Relaxed surfaces of TiVSb4 (P4/mcc)

Miller indices refer to the conventional cell with roughly a = 6.7 Å, c = 5.7 Å. A slab's termination, or an adsorbate's site, needn't be the most stable one. Unless it was free, the lattice is the bulk crystal's, which may come from another functional.

A (110) slab (16 Sb, 4 Ti and 4 V atoms), relaxed in r2SCAN with the first 10 atoms held:
24
Lattice="5.8687 0 0 0 9.362 0 0 0 22.6452" pbc="T T F"
Ti 1.467 0 9.704
Ti 4.401 0 9.704
V 1.467 4.681 9.704
V 4.401 4.681 9.704
Sb 2.934 2.354 10.614
Sb 0 7.008 10.614
Sb 0 3.77 12.031
Sb 2.934 5.592 12.031
Sb 0 0.911 12.057
Sb 2.934 8.451 12.057
Sb 2.936 0.828 7.305
Sb 5.867 8.534 7.305
Sb 2.936 3.902 7.361
Sb 5.867 5.46 7.361
Sb 0 2.356 8.699
Sb 2.935 7.006 8.699
Sb 2.934 2.33 14.164
Sb 0 7.032 14.164
V 1.467 0 14.278
V 4.401 0 14.278
Ti 1.467 4.681 14.329
Ti 4.401 4.681 14.329
Sb 0 2.34 15.428
Sb 2.934 7.022 15.428

A (110) slab (16 Sb, 4 Ti and 4 V atoms), relaxed in r2SCAN with the first 12 atoms held:
24
Lattice="5.8687 0 0 0 9.362 0 0 0 22.6452" pbc="T T F"
Sb 2.936 0.828 6.055
Sb 2.936 3.902 6.111
Sb 5.867 5.46 6.111
Sb 5.867 8.534 6.055
Sb 0 2.356 7.449
Sb 2.935 7.006 7.449
Ti 1.467 0 8.454
Ti 4.401 0 8.454
V 1.467 4.681 8.454
V 4.401 4.681 8.454
Sb 2.934 2.354 9.364
Sb 0 7.008 9.364
Sb 0.001 0.931 10.728
Sb 0.001 3.774 10.715
Sb 2.933 5.587 10.715
Sb 2.934 8.431 10.728
Sb 2.933 2.328 12.787
Sb 0.002 7.034 12.787
V 1.467 0 12.956
V 4.401 0 12.953
Ti 1.467 4.681 13.022
Ti 4.401 4.681 13.021
Sb 5.866 2.339 14.098
Sb 2.937 7.023 14.098

A (110) slab (16 Sb, 4 Ti and 4 V atoms), relaxed in r2SCAN with the first 12 atoms held:
24
Lattice="5.8687 0 0 0 9.362 0 0 0 22.6452" pbc="T T F"
Sb 0 2.34 5.967
Sb 2.934 7.022 5.967
V 1.467 0 7.117
V 4.401 0 7.117
Ti 1.467 4.681 7.066
Ti 4.401 4.681 7.066
Sb 2.934 2.33 7.231
Sb 0 7.032 7.231
Sb 0 0.911 9.338
Sb 2.934 8.451 9.338
Sb 0 3.77 9.364
Sb 2.934 5.592 9.364
Sb 2.934 2.37 11.142
Sb 0 6.992 11.142
Ti 1.467 0 11.645
Ti 4.401 0 11.642
V 1.467 4.681 11.568
V 4.401 4.681 11.568
Sb -0.001 2.209 12.884
Sb 2.935 7.153 12.884
Sb 2.939 1.068 13.98
Sb 2.935 4.167 13.982
Sb -0.001 5.195 13.982
Sb 5.864 8.294 13.98

A (110) slab with H added as an adsorbate (1 H, 32 Sb, 8 Ti and 8 V atoms), relaxed in r2SCAN with the first 24 atoms held:
49
Lattice="5.8687 9.362 0 -5.8687 9.362 0 0 0 22.6452" pbc="T T F"
Sb -0.001 5.46 6.111
Sb -0.002 8.534 6.055
Sb -2.933 10.19 6.055
Sb 2.936 10.19 6.055
Sb -2.933 13.264 6.111
Sb 2.936 13.264 6.111
Sb -0.001 14.822 6.111
Sb -0.002 17.896 6.055
Sb 0 2.356 7.449
Sb -2.934 7.006 7.449
Sb 2.935 7.006 7.449
Sb 0 11.718 7.449
V -1.467 4.681 8.454
V 1.467 4.681 8.454
Ti -4.401 9.362 8.454
Ti -1.467 9.362 8.454
Ti 1.467 9.362 8.454
Ti 4.401 9.362 8.454
V -1.467 14.043 8.454
V 1.467 14.043 8.454
Sb 0 7.008 9.364
Sb -2.934 11.716 9.364
Sb 2.934 11.716 9.364
Sb 0 16.37 9.364
Sb -0.001 0.894 10.74
Sb 0 3.747 10.736
Sb -2.929 5.579 10.744
Sb 2.929 5.579 10.744
Sb -2.95 8.422 10.728
Sb 2.949 8.423 10.728
Sb -0.001 10.328 10.702
Sb 0 13.179 10.724
Sb -0.001 7.075 12.359
Sb -2.952 11.706 12.654
Sb 2.95 11.706 12.656
V -1.463 9.378 12.915
V 1.461 9.379 12.915
V -4.403 9.35 12.969
V 4.402 9.35 12.969
Ti -1.448 14.048 13.046
Ti 1.447 14.048 13.046
Ti -1.379 4.691 13.108
Ti 1.377 4.69 13.108
Sb -0.001 16.39 13.33
Sb -0.001 2.217 14.106
Sb -2.85 7.068 14.094
Sb 2.846 7.068 14.094
Sb -0.002 11.713 14.081
H -0.001 5.197 14.244

A (110) slab with N added as an adsorbate (1 N, 32 Sb, 8 Ti and 8 V atoms), relaxed in r2SCAN with the first 24 atoms held:
49
Lattice="5.8687 9.362 0 -5.8687 9.362 0 0 0 22.6452" pbc="T T F"
Sb -0.001 5.46 6.111
Sb -0.002 8.534 6.055
Sb -2.933 10.19 6.055
Sb 2.936 10.19 6.055
Sb -2.933 13.264 6.111
Sb 2.936 13.264 6.111
Sb -0.001 14.822 6.111
Sb -0.002 17.896 6.055
Sb 0 2.356 7.449
Sb -2.934 7.006 7.449
Sb 2.935 7.006 7.449
Sb 0 11.718 7.449
V -1.467 4.681 8.454
V 1.467 4.681 8.454
Ti -4.401 9.362 8.454
Ti -1.467 9.362 8.454
Ti 1.467 9.362 8.454
Ti 4.401 9.362 8.454
V -1.467 14.043 8.454
V 1.467 14.043 8.454
Sb 0 7.008 9.364
Sb -2.934 11.716 9.364
Sb 2.934 11.716 9.364
Sb 0 16.37 9.364
Sb 0 3.762 10.712
Sb -2.972 5.591 10.718
Sb 2.972 5.591 10.718
Sb -2.939 8.428 10.721
Sb 2.939 8.428 10.721
Sb 0 10.311 10.696
Sb 0 13.16 10.704
Sb 0 0.91 10.762
Sb -0.002 7.051 12.464
Sb -2.948 11.697 12.53
Sb 2.947 11.696 12.529
V -1.453 9.384 12.916
V 1.452 9.382 12.917
V -4.399 9.381 12.967
V 4.4 9.381 12.967
Ti -1.428 14.036 13.032
Ti 1.427 14.036 13.031
Ti -1.41 4.647 13.09
Ti 1.408 4.648 13.089
Sb 0 16.408 13.288
N -0.001 3.831 14.061
Sb -2.881 7.052 14.094
Sb 2.881 7.051 14.094
Sb 0 11.687 14.058
Sb 0 1.757 14.57

A (110) slab with N added as an adsorbate (1 N, 32 Sb, 8 Ti and 8 V atoms), relaxed in r2SCAN with the first 24 atoms held:
49
Lattice="5.8687 9.362 0 -5.8687 9.362 0 0 0 22.6452" pbc="T T F"
Sb -0.001 5.46 6.111
Sb -0.002 8.534 6.055
Sb -2.933 10.19 6.055
Sb 2.936 10.19 6.055
Sb -2.933 13.264 6.111
Sb 2.936 13.264 6.111
Sb -0.001 14.822 6.111
Sb -0.002 17.896 6.055
Sb 0 2.356 7.449
Sb -2.934 7.006 7.449
Sb 2.935 7.006 7.449
Sb 0 11.718 7.449
V -1.467 4.681 8.454
V 1.467 4.681 8.454
Ti -4.401 9.362 8.454
Ti -1.467 9.362 8.454
Ti 1.467 9.362 8.454
Ti 4.401 9.362 8.454
V -1.467 14.043 8.454
V 1.467 14.043 8.454
Sb 0 7.008 9.364
Sb -2.934 11.716 9.364
Sb 2.934 11.716 9.364
Sb 0 16.37 9.364
Sb -0.007 0.941 10.716
Sb -0.012 3.786 10.699
Sb -2.934 5.607 10.669
Sb -2.934 8.433 10.703
Sb 0.007 10.303 10.716
Sb 0.011 13.148 10.699
Sb 2.934 5.588 10.777
Sb 2.934 8.436 10.813
Sb -2.934 11.672 12.295
Sb 2.934 11.726 12.46
Sb 0.081 7.068 12.787
Sb -0.081 16.43 12.788
V -4.406 9.407 12.911
V -1.464 9.407 12.911
Ti -1.49 4.716 13.002
V 1.432 9.467 12.952
V 4.437 9.467 12.953
Ti 1.49 14.078 13.001
Ti 1.5 4.572 13.169
Ti -1.5 13.935 13.168
Sb -2.933 7.087 14.026
Sb -0.123 2.311 14.108
Sb 0.123 11.674 14.108
N 2.934 4.924 14.185
Sb 2.936 8.592 14.895

A (110) slab (32 Sb, 8 Ti and 8 V atoms), relaxed in r2SCAN with the first 24 atoms held:
48
Lattice="5.8687 9.362 0 -5.8687 9.362 0 0 0 22.6452" pbc="T T F"
Sb -0.001 5.46 6.111
Sb -0.002 8.534 6.055
Sb -2.933 10.19 6.055
Sb 2.936 10.19 6.055
Sb -2.933 13.264 6.111
Sb 2.936 13.264 6.111
Sb -0.001 14.822 6.111
Sb -0.002 17.896 6.055
Sb 0 2.356 7.449
Sb -2.934 7.006 7.449
Sb 2.935 7.006 7.449
Sb 0 11.718 7.449
V -1.467 4.681 8.454
V 1.467 4.681 8.454
Ti -4.401 9.362 8.454
Ti -1.467 9.362 8.454
Ti 1.467 9.362 8.454
Ti 4.401 9.362 8.454
V -1.467 14.043 8.454
V 1.467 14.043 8.454
Sb 0 7.008 9.364
Sb -2.934 11.716 9.364
Sb 2.934 11.716 9.364
Sb 0 16.37 9.364
Sb 0 0.911 10.744
Sb 0 3.765 10.717
Sb -2.952 5.594 10.717
Sb 2.952 5.594 10.717
Sb -2.962 8.435 10.734
Sb 2.961 8.435 10.734
Sb 0 10.316 10.708
Sb 0 13.168 10.72
Sb 0 7.046 12.58
Sb -2.928 11.71 12.677
Sb 2.927 11.71 12.677
V -1.458 9.384 12.928
V 1.458 9.383 12.928
Ti -1.479 4.695 13.015
Ti 1.479 4.695 13.015
V -4.409 9.383 12.988
V 4.409 9.383 12.988
Ti -1.443 14.063 13.03
Ti 1.442 14.063 13.03
Sb 0 16.414 13.365
Sb 0 2.365 14.087
Sb -2.843 7.053 14.108
Sb 2.843 7.053 14.108
Sb 0 11.712 14.077
